Relaxed structures from a DFT study of Al on Hf's site in a stack of orthorhombic Hf0.5Zr0.5O2 between TiN(111) electrodes with 5.6 more O per nm²

They can include metastable forms and reference structures, such as a clean host or a free molecule. Learned potentials proposed many of the starting structures, and made any amorphous part.

A periodic cell (AlHf35N60O162Ti80Zr36), relaxed in r2SCAN:
374
Lattice="15.1531 0 0 0 10.5307 0 -0.4786 1.3889 25.1728" pbc="T T T"
Ti 1.714 2.53 0.029
Ti 4.655 2.596 0.021
Ti 7.686 2.566 0.013
Ti 9.171 5.143 0.036
Ti 6.142 5.242 -0.001
Ti 12.282 5.31 0.001
Ti 1.687 7.81 0.046
Ti 7.725 7.843 0.009
Ti 4.637 7.875 0.014
Ti 10.712 7.864 0.028
Ti 9.182 10.396 0.042
Ti 3.192 5.174 0.074
Ti 3.157 10.414 0.052
N 12.237 3.504 0.992
N 1.652 0.815 1.136
N 4.672 0.829 1.126
N 7.686 0.823 1.13
N 10.708 0.83 1.095
N 13.762 0.884 1.051
N 0.171 3.476 1.076
N 6.18 3.475 1.117
N 1.636 6.073 1.124
N 4.676 6.117 1.148
N 7.687 6.09 1.126
N 10.734 6.074 1.075
N 13.77 6.138 1.111
N 0.124 8.746 1.083
N 6.19 8.739 1.11
N 12.254 8.77 1.087
N 3.176 3.441 1.169
N 9.178 3.427 1.161
N 3.163 8.705 1.174
N 9.208 8.695 1.163
Ti 13.772 4.367 2.242
Ti 0.107 1.709 2.278
Ti 3.151 1.702 2.315
Ti 6.183 1.712 2.311
Ti 9.215 1.707 2.3
Ti 12.262 1.743 2.253
Ti 1.647 4.342 2.293
Ti 4.686 4.341 2.329
Ti 7.684 4.333 2.324
Ti 10.718 4.336 2.266
Ti 0.108 6.983 2.294
Ti 3.181 6.982 2.334
Ti 6.181 6.981 2.308
Ti 9.216 6.983 2.307
Ti 12.262 7.004 2.3
Ti 1.647 9.612 2.296
Ti 4.677 9.603 2.321
Ti 7.7 9.602 2.332
Ti 10.721 9.617 2.295
Ti 13.76 9.654 2.273
N 1.635 2.595 3.535
N 10.735 2.604 3.526
N 13.761 2.614 3.504
N 0.119 5.232 3.53
N 9.213 5.219 3.548
N 12.25 5.241 3.512
N 1.63 7.863 3.541
N 10.739 7.88 3.539
N 13.762 7.887 3.523
N 0.116 10.504 3.537
N 12.246 10.525 3.523
N 4.675 2.577 3.566
N 7.698 2.577 3.566
N 3.158 5.221 3.563
N 6.184 5.209 3.572
N 4.684 7.855 3.577
N 7.704 7.854 3.571
N 3.161 10.485 3.563
N 6.189 10.473 3.574
N 9.215 10.49 3.569
Ti 4.686 0.833 4.818
Ti 7.695 0.825 4.823
Ti 1.629 0.855 4.789
Ti 10.734 0.871 4.807
Ti 13.752 0.866 4.776
Ti 6.186 3.421 4.827
Ti 0.12 3.474 4.763
Ti 3.154 3.465 4.801
Ti 9.221 3.473 4.795
Ti 12.259 3.492 4.756
Ti 1.631 6.118 4.789
Ti 4.68 6.1 4.813
Ti 7.692 6.104 4.803
Ti 10.726 6.136 4.776
Ti 13.762 6.13 4.775
Ti 0.118 8.742 4.777
Ti 3.152 8.735 4.803
Ti 6.196 8.696 4.838
Ti 9.221 8.741 4.821
Ti 12.262 8.767 4.781
N 12.251 7.035 5.933
N 0.129 1.733 5.968
N 3.157 1.736 5.953
N 6.177 1.67 6.022
N 9.235 1.738 5.982
N 12.241 1.779 5.953
N 4.662 4.318 6.004
N 7.693 4.308 6.009
N 1.628 4.364 5.96
N 10.734 4.399 5.955
N 13.763 4.362 5.96
N 6.183 6.945 6.018
N 0.129 7.002 5.969
N 3.156 7.007 5.957
N 9.238 6.998 5.963
N 1.632 9.635 5.968
N 4.669 9.586 6.007
N 13.746 9.642 5.986
N 10.736 9.681 5.992
N 7.728 9.578 6.067
Ti 1.68 2.612 7.048
Ti 12.223 5.297 7.017
Ti 10.763 7.917 7.042
Ti 7.706 2.52 7.094
Ti 4.644 2.567 7.106
Ti 13.758 2.601 7.055
Ti 10.746 2.664 7.09
Ti 6.179 5.192 7.089
Ti 0.125 5.262 7.053
Ti 3.129 5.277 7.054
Ti 9.205 5.27 7.065
Ti 7.721 7.75 7.118
Ti 4.652 7.836 7.103
Ti 1.677 7.875 7.052
Ti 13.759 7.872 7.064
Ti 6.183 10.448 7.111
Ti 0.124 10.523 7.056
Ti 3.139 10.543 7.06
Ti 9.245 10.585 7.133
Ti 12.221 10.598 7.082
O 12.327 3.627 8.236
O 1.612 0.89 8.323
O 3.154 3.53 8.28
O 9.199 3.533 8.274
O 1.613 6.154 8.325
O 10.743 6.197 8.27
O 3.158 8.795 8.281
O 12.297 8.847 8.292
O 10.723 1.119 8.442
O 4.564 0.66 8.548
O 13.94 0.81 8.544
O 6.352 3.232 8.55
O -0.042 3.424 8.537
O 4.549 5.935 8.519
O 7.525 5.934 8.51
O 13.96 6.069 8.549
O 6.368 8.54 8.549
O 9.337 8.577 8.489
O 7.551 0.643 8.567
O -0.052 8.7 8.552
Hf 0.477 1.76 9.797
Hf 13.444 4.326 9.776
Hf 0.456 7.015 9.803
Hf 13.462 9.636 9.796
Hf 5.909 1.533 9.902
Hf 8.081 4.093 9.873
Hf 5.901 6.787 9.876
Hf 8.06 9.438 9.886
Hf 3.318 4.55 10.042
Hf 3.337 9.808 10.046
Hf 10.593 7.104 10.067
Al 10.713 1.671 10.182
O 1.852 3.139 10.649
O 12.058 5.635 10.615
O 12.026 2.998 10.715
O 9.258 5.613 10.736
O 1.863 8.401 10.651
O 12.06 10.96 10.69
O 4.612 3.091 10.776
O 4.636 8.376 10.795
O 12.061 8.384 10.799
O 9.408 10.964 10.767
O 6.688 5.166 10.881
O 1.905 5.854 10.866
O 1.929 11.123 10.863
O 7.218 2.594 11.004
O 9.615 3.061 11.025
O 7.226 7.821 10.961
O 6.782 10.503 11.007
O 14.591 11.03 11.127
O 14.515 3.152 11.167
O 14.565 5.778 11.153
O 14.525 8.408 11.171
O 9.462 8.525 11.185
O 4.455 5.898 11.251
O 4.482 11.15 11.266
Zr 10.855 4.535 12.032
Zr 13.063 1.812 12.123
Zr 3.095 2.067 12.095
Zr 3.1 7.333 12.096
Zr 10.869 9.893 12.109
Zr 0.906 4.504 12.178
Zr 13.074 7.098 12.164
Zr 0.925 9.768 12.172
O 10.675 6.696 12.251
Zr 8.49 1.556 12.363
Zr 5.518 4.275 12.407
Zr 8.461 6.923 12.419
Zr 5.496 9.569 12.457
O 11.856 3.116 13.344
O 1.664 3.011 13.436
O 12.411 5.537 13.352
O 7.092 5.694 13.422
O 2.144 5.797 13.435
O 1.665 8.28 13.445
O 11.922 8.43 13.416
O 12.339 10.881 13.425
O 2.129 11.058 13.448
O 6.851 3.067 13.505
O 6.9 8.318 13.459
O 7.055 10.955 13.492
O 4.318 2.598 13.704
O 9.666 5.096 13.716
O 4.343 7.88 13.704
O 9.625 10.415 13.712
O 14.214 2.368 13.886
O -0.174 5.003 13.935
O 14.218 7.622 13.882
O -0.211 10.283 13.896
O 9.227 2.504 14.017
O 4.727 5.184 14.073
O 9.215 7.772 14.108
O 4.704 10.455 14.115
Hf 10.948 6.774 14.538
Hf 10.911 1.514 14.563
Hf 13.269 4.104 14.645
Hf 3.049 4.183 14.649
Hf 0.733 1.507 14.708
Hf 8.116 4.165 14.723
Hf 0.748 6.77 14.706
Hf 5.858 6.82 14.732
Hf 3.031 9.447 14.673
Hf 13.265 9.411 14.685
Hf 8.1 9.456 14.75
Hf 5.843 1.576 14.754
O 12.213 5.537 15.833
O 11.868 2.893 15.862
O 11.859 8.154 15.889
O 12.209 10.794 15.921
O 1.766 2.896 15.958
O 6.813 2.918 16.039
O 2.113 5.528 15.97
O 7.14 5.548 15.975
O 1.771 8.157 15.971
O 6.812 8.185 16.018
O 2.098 10.794 15.989
O 7.132 10.822 16.011
O 9.82 1 16.341
O 9.835 6.269 16.298
O 4.143 3.65 16.395
O 14.238 3.631 16.45
O 9.177 3.653 16.447
O 4.137 8.919 16.41
O 14.264 8.9 16.44
O -0.283 0.985 16.459
O 4.786 1.065 16.527
O -0.266 6.259 16.454
O 4.794 6.329 16.49
O 9.163 8.947 16.484
Zr 10.848 4.536 17.132
Zr 13.201 1.876 17.196
Zr 13.222 7.16 17.175
Zr 10.831 9.798 17.204
Zr 3.127 1.911 17.285
Zr 8.225 1.882 17.26
Zr 0.736 4.517 17.255
Zr 5.76 4.533 17.285
Zr 8.252 7.139 17.25
Zr 3.143 7.169 17.277
Zr 0.735 9.791 17.298
Zr 5.757 9.796 17.288
O 11.839 3.173 18.44
O 12.204 5.807 18.4
O 7.141 5.87 18.538
O 11.866 8.443 18.459
O 12.199 11.082 18.521
O 1.768 3.222 18.574
O 6.829 3.242 18.604
O 2.095 5.844 18.564
O 1.787 8.485 18.584
O 6.813 8.497 18.608
O 2.085 11.126 18.588
O 7.148 11.121 18.552
O 9.782 5.176 18.826
O 14.26 2.494 18.93
O 14.261 7.804 18.928
O 9.794 10.425 18.933
O 9.218 2.523 18.981
O 4.166 2.564 19.018
O -0.304 5.158 18.971
O 4.723 5.177 19.001
O 4.179 7.826 19.009
O 9.233 7.8 18.956
O -0.292 10.411 19.034
O 4.732 10.442 19.015
Hf 13.169 4.23 19.68
Hf 10.914 6.869 19.705
Hf 0.71 1.642 19.818
Hf 5.828 1.644 19.784
Hf 10.861 1.62 19.761
Hf 3.093 4.265 19.842
Hf 8.233 4.283 19.792
Hf 0.708 6.893 19.767
Hf 5.832 6.906 19.794
Hf 3.131 9.518 19.846
Hf 8.193 9.509 19.809
Hf 13.176 9.488 19.756
O 12.176 5.565 20.915
O 11.852 2.945 21.024
O 11.829 8.219 21.029
O 7.114 5.547 21.089
O 7.124 10.822 21.088
O 12.201 10.893 21.13
O 1.708 2.953 21.165
O 6.771 2.952 21.208
O 2.075 5.601 21.164
O 9.705 6.2 21.237
O 1.685 8.229 21.179
O 6.812 8.183 21.233
O 2.13 10.851 21.18
O 14.219 3.623 21.336
O 9.245 3.585 21.436
O -0.345 6.326 21.406
O 4.725 6.267 21.422
O 14.173 8.948 21.425
O 4.76 11.539 21.437
O 9.731 11.476 21.375
O 4.127 3.623 21.548
O 9.242 8.838 21.468
O -0.309 11.53 21.524
O 4.137 8.856 21.555
Zr 8.212 1.901 22.246
Zr 10.822 9.791 22.231
Zr 3.156 1.905 22.281
Zr 13.278 2.05 22.333
Zr 10.846 4.665 22.28
Zr 8.255 7.04 22.307
Zr 3.124 7.087 22.329
Zr 0.611 9.783 22.27
Zr 0.468 4.679 22.365
Zr 5.693 4.664 22.386
Zr 5.701 9.894 22.381
Zr 13.277 7.231 22.508
O 11.714 6.233 23.305
O 14.071 5.475 23.608
O 11.82 3.206 23.725
O 9.508 5.377 23.74
O -0.311 3.019 23.818
O 6.983 5.834 23.767
O -0.281 8.409 23.823
O 11.814 8.745 23.758
O 7.158 11.031 23.784
O 5.692 3.208 23.919
O 1.449 5.73 23.899
O 4.197 5.733 23.872
O 5.693 8.496 23.944
O 1.201 10.924 23.932
O 10.203 10.921 23.944
O 4.191 10.988 23.872
O 13.29 11.16 23.888
O 8.633 2.889 23.987
O 2.706 2.996 23.971
O 8.69 8.226 23.975
O 2.689 8.303 23.961
Ti 13.366 4.033 25.076
Ti -0.372 6.645 25.105
Ti 13.287 9.273 25.116
Ti -0.316 11.912 25.147
Ti 11.751 11.914 25.146
Ti 10.148 3.961 25.154
Ti 5.695 11.89 25.159

A periodic cell (AlHf35N60O162Ti80Zr36), relaxed in r2SCAN:
374
Lattice="15.1531 0 0 0 10.5307 0 -0.4786 1.3889 25.1728" pbc="T T T"
Ti 1.713 2.515 0.025
Ti 7.685 2.542 0.016
Ti 4.657 2.583 0.02
Ti 9.178 5.123 0.04
Ti 6.141 5.217 0.003
Ti 12.284 5.278 0.009
Ti 1.688 7.795 0.044
Ti 7.724 7.821 0.012
Ti 10.709 7.841 0.027
Ti 4.637 7.861 0.014
Ti 3.158 10.39 0.048
Ti 9.182 10.372 0.044
Ti 3.193 5.151 0.071
N 13.761 0.862 1.049
N 12.237 3.478 0.993
N 1.651 0.792 1.128
N 4.672 0.808 1.121
N 7.687 0.8 1.129
N 10.707 0.804 1.095
N 0.171 3.456 1.071
N 6.18 3.454 1.116
N 10.737 6.05 1.077
N 1.633 6.051 1.116
N 4.677 6.095 1.144
N 7.688 6.065 1.124
N 13.768 6.114 1.116
N 0.124 8.723 1.077
N 6.188 8.717 1.109
N 12.254 8.746 1.082
N 3.176 3.421 1.166
N 9.175 3.404 1.161
N 3.162 8.684 1.173
N 9.207 8.67 1.163
Ti 12.261 1.717 2.249
Ti 13.773 4.339 2.24
Ti 0.105 1.688 2.273
Ti 3.148 1.681 2.304
Ti 6.183 1.694 2.305
Ti 9.216 1.681 2.301
Ti 1.646 4.316 2.289
Ti 4.686 4.313 2.328
Ti 7.679 4.306 2.321
Ti 10.715 4.307 2.266
Ti 0.105 6.963 2.292
Ti 3.178 6.959 2.323
Ti 6.181 6.962 2.305
Ti 9.217 6.957 2.306
Ti 12.26 6.977 2.297
Ti 1.648 9.586 2.293
Ti 4.675 9.575 2.319
Ti 7.695 9.577 2.326
Ti 10.721 9.59 2.291
Ti 13.762 9.628 2.262
N 1.631 2.569 3.53
N 10.732 2.573 3.529
N 13.758 2.584 3.503
N 0.119 5.207 3.523
N 9.21 5.189 3.546
N 12.249 5.212 3.508
N 1.627 7.836 3.536
N 10.738 7.845 3.539
N 13.762 7.856 3.52
N 0.115 10.478 3.527
N 12.246 10.496 3.515
N 7.699 2.549 3.568
N 4.672 2.554 3.561
N 3.155 5.198 3.554
N 6.182 5.185 3.567
N 4.682 7.829 3.572
N 7.702 7.823 3.571
N 6.186 10.449 3.566
N 3.157 10.462 3.554
N 9.211 10.461 3.562
Ti 12.253 3.465 4.75
Ti 1.625 0.829 4.778
Ti 4.678 0.806 4.8
Ti 7.689 0.789 4.822
Ti 10.726 0.834 4.805
Ti 13.758 0.824 4.77
Ti 3.149 3.44 4.793
Ti 6.188 3.396 4.828
Ti 0.109 3.451 4.758
Ti 9.223 3.451 4.793
Ti 1.63 6.093 4.782
Ti 4.674 6.071 4.8
Ti 7.682 6.065 4.811
Ti 10.72 6.09 4.775
Ti 13.768 6.086 4.774
Ti 0.108 8.72 4.773
Ti 3.149 8.708 4.795
Ti 6.2 8.677 4.839
Ti 9.222 8.716 4.804
Ti 12.262 8.739 4.766
N 3.151 1.709 5.942
N 1.624 4.341 5.946
N 10.731 4.362 5.941
N 3.149 6.977 5.943
N 12.253 6.999 5.936
N 0.125 1.7 5.961
N 6.177 1.651 6.014
N 9.225 1.691 5.999
N 12.241 1.74 5.962
N 4.652 4.295 5.991
N 7.694 4.284 6.012
N 13.755 4.334 5.953
N 6.173 6.911 6.021
N 0.126 6.964 5.97
N 9.239 6.952 5.961
N 1.628 9.607 5.957
N 4.661 9.558 5.992
N 10.74 9.641 5.955
N 13.751 9.609 5.967
N 7.716 9.546 6.055
Ti 1.671 2.592 7.032
Ti 13.766 2.593 7.042
Ti 12.209 5.245 7.002
Ti 3.12 5.25 7.042
Ti 1.672 7.849 7.046
Ti 10.763 7.903 7.031
Ti 13.764 7.859 7.05
Ti 0.122 10.486 7.05
Ti 3.134 10.51 7.043
Ti 12.229 10.521 7.049
Ti 7.707 2.523 7.091
Ti 4.639 2.551 7.089
Ti 10.731 2.657 7.077
Ti 6.165 5.142 7.092
Ti 0.124 5.21 7.056
Ti 9.216 5.209 7.073
Ti 7.731 7.723 7.091
Ti 4.628 7.805 7.083
Ti 6.159 10.435 7.081
Ti 9.243 10.488 7.109
O 1.617 0.86 8.319
O 3.138 3.499 8.276
O 12.304 3.574 8.266
O 1.621 6.115 8.338
O 10.762 6.167 8.26
O 3.157 8.765 8.282
O 12.286 8.796 8.323
O 10.776 0.981 8.384
O 9.216 3.469 8.371
O 4.541 0.62 8.542
O 6.304 3.219 8.515
O -0.043 3.425 8.531
O 4.52 5.906 8.528
O 7.49 5.919 8.518
O 9.351 8.533 8.502
O 7.539 0.616 8.58
O 13.936 0.798 8.561
O 13.965 6.053 8.574
O 6.351 8.525 8.568
O -0.039 8.689 8.554
Hf 5.905 1.535 9.838
Hf 0.493 1.771 9.753
Hf 13.404 4.36 9.754
Hf 0.466 7.01 9.791
Hf 7.903 9.359 9.754
Hf 13.505 9.609 9.759
Hf 8.091 4.19 9.914
Hf 5.849 6.767 9.875
Al 10.964 1.537 10.03
Hf 3.286 4.562 10.009
Hf 10.585 7.149 10.002
Hf 3.347 9.822 10.017
O 12.034 5.638 10.634
O 11.907 2.921 10.749
O 1.822 3.162 10.66
O 9.201 5.815 10.659
O 1.868 8.42 10.65
O 4.576 3.104 10.757
O 4.636 8.395 10.791
O 12.065 8.375 10.83
O 12.135 10.896 10.776
O 1.965 0.617 10.852
O 7.142 2.637 10.95
O 6.648 5.19 10.896
O 1.896 5.873 10.879
O 7.169 7.837 10.971
O 6.932 10.575 11.049
O 9.707 0.838 11.079
O 9.428 8.688 11.118
O 14.63 11.082 11.13
O 4.537 0.625 11.25
O 14.476 3.209 11.158
O 14.558 5.815 11.179
O 4.421 5.91 11.248
O 14.542 8.437 11.178
O 9.323 3.439 11.456
Zr 13.177 1.856 12.144
Zr 3.097 2.086 12.08
Zr 10.829 4.599 12.097
Zr 3.095 7.361 12.097
Zr 10.884 9.773 12.11
Zr 0.904 4.535 12.185
Zr 13.112 7.11 12.171
Zr 0.945 9.794 12.151
Zr 8.305 1.687 12.343
O 10.624 6.774 12.275
Zr 5.478 4.292 12.39
Zr 8.445 7.009 12.404
Zr 5.506 9.599 12.45
O 11.833 3.119 13.328
O 1.667 3.033 13.436
O 12.41 5.604 13.393
O 7.137 5.741 13.419
O 2.141 5.824 13.441
O 11.948 8.496 13.426
O 12.178 11.025 13.387
O 6.856 3.102 13.479
O 1.666 8.316 13.456
O 6.928 8.38 13.463
O 7.042 11.016 13.523
O 2.126 11.074 13.451
O 4.323 2.62 13.692
O 4.368 7.907 13.687
O 9.655 10.492 13.66
O 14.88 10.359 13.83
O 14.222 2.414 13.87
O -0.184 5.033 13.939
O 9.74 5.136 13.856
O 14.225 7.666 13.892
O 9.217 2.479 14.019
O 4.741 5.211 14.067
O 9.244 7.858 14.105
O 4.706 10.479 14.107
Hf 3.057 4.21 14.649
Hf 10.943 6.813 14.57
Hf 0.757 1.53 14.711
Hf 10.892 1.571 14.697
Hf 13.259 4.147 14.655
Hf 8.136 4.196 14.716
Hf 0.749 6.801 14.716
Hf 5.881 6.853 14.726
Hf 3.043 9.464 14.675
Hf 13.276 9.474 14.698
Hf 5.816 1.613 14.779
Hf 8.134 9.518 14.75
O 11.888 2.925 15.889
O 12.222 5.561 15.863
O 11.873 8.19 15.902
O 12.204 10.819 15.927
O 1.776 2.913 15.959
O 6.819 2.959 16.026
O 2.121 5.545 15.973
O 7.162 5.578 15.969
O 1.784 8.172 15.978
O 6.826 8.225 16.008
O 2.091 10.809 15.982
O 7.139 10.862 16.025
O 9.854 6.328 16.345
O -0.292 0.994 16.428
O 9.828 1.026 16.39
O 14.256 3.65 16.43
O 4.161 3.664 16.377
O 9.194 3.67 16.438
O 4.148 8.939 16.404
O 14.281 8.923 16.407
O 4.784 1.081 16.527
O -0.261 6.281 16.454
O 4.809 6.355 16.473
O 9.169 8.994 16.487
Zr 13.233 1.903 17.227
Zr 10.844 4.574 17.16
Zr 13.23 7.181 17.182
Zr 10.837 9.801 17.24
Zr 3.129 1.936 17.299
Zr 8.196 1.921 17.279
Zr 0.743 4.541 17.263
Zr 5.769 4.565 17.277
Zr 3.157 7.184 17.283
Zr 8.245 7.176 17.26
Zr 0.744 9.803 17.309
Zr 5.767 9.811 17.292
O 11.852 3.203 18.45
O 12.206 5.842 18.417
O 7.144 5.892 18.537
O 11.884 8.465 18.471
O 12.199 11.11 18.525
O 1.783 3.25 18.576
O 6.839 3.261 18.593
O 2.095 5.872 18.566
O 1.804 8.511 18.589
O 6.826 8.517 18.608
O 7.152 11.142 18.562
O 2.08 11.151 18.584
O 9.783 5.184 18.84
O 14.285 2.522 18.915
O 14.287 7.838 18.905
O 9.224 2.537 18.977
O 4.177 2.58 19.011
O -0.309 5.18 18.96
O 4.72 5.194 18.976
O 4.197 7.842 18.999
O 9.246 7.82 18.954
O -0.303 10.44 19.012
O 9.805 10.428 18.957
O 4.731 10.456 19.004
Hf 13.172 4.254 19.697
Hf 10.913 6.884 19.726
Hf 10.86 1.636 19.775
Hf 0.717 1.655 19.834
Hf 5.826 1.652 19.795
Hf 8.237 4.293 19.812
Hf 0.708 6.907 19.775
Hf 5.837 6.917 19.803
Hf 8.199 9.519 19.832
Hf 13.183 9.509 19.77
Hf 3.106 4.284 19.85
Hf 3.148 9.527 19.858
O 12.17 5.567 20.925
O 11.862 2.949 21.029
O 11.836 8.225 21.03
O 7.102 5.545 21.089
O 7.116 10.82 21.095
O 12.201 10.898 21.131
O 1.716 2.954 21.168
O 6.778 2.95 21.201
O 2.067 5.6 21.16
O 9.693 6.19 21.234
O 1.691 8.227 21.183
O 6.818 8.179 21.232
O 2.127 10.852 21.174
O 14.236 3.609 21.32
O 9.25 3.576 21.436
O -0.354 6.32 21.397
O 4.709 6.253 21.4
O 14.184 8.94 21.415
O 4.751 11.53 21.425
O 9.724 11.476 21.375
O 4.133 3.615 21.54
O 9.247 8.83 21.474
O -0.31 11.52 21.514
O 4.143 8.846 21.551
Zr 10.825 9.793 22.236
Zr 3.157 1.902 22.284
Zr 8.207 1.894 22.254
Zr 13.286 2.051 22.347
Zr 10.846 4.659 22.295
Zr 8.253 7.029 22.32
Zr 3.121 7.075 22.336
Zr 0.616 9.775 22.275
Zr 0.465 4.678 22.367
Zr 5.686 4.666 22.401
Zr 5.695 9.895 22.401
Zr 13.276 7.232 22.526
O 11.701 6.238 23.305
O 14.065 5.46 23.601
O 11.818 3.191 23.723
O 9.498 5.361 23.735
O 11.821 8.748 23.742
O -0.317 3 23.807
O 6.981 5.823 23.762
O -0.278 8.394 23.814
O 7.16 11.015 23.781
O 5.694 3.189 23.911
O 1.455 5.722 23.886
O 4.2 5.713 23.854
O 5.694 8.475 23.94
O 1.205 10.914 23.925
O 10.199 10.906 23.943
O 4.196 10.966 23.858
O 13.293 11.145 23.88
O 8.636 2.871 23.989
O 2.708 2.983 23.97
O 8.693 8.21 23.978
O 2.69 8.292 23.959
Ti 13.365 4.011 25.078
Ti -0.381 6.627 25.105
Ti 13.286 9.243 25.113
Ti -0.319 11.889 25.147
Ti 11.751 11.893 25.146
Ti 10.146 3.938 25.155
Ti 5.696 11.865 25.161
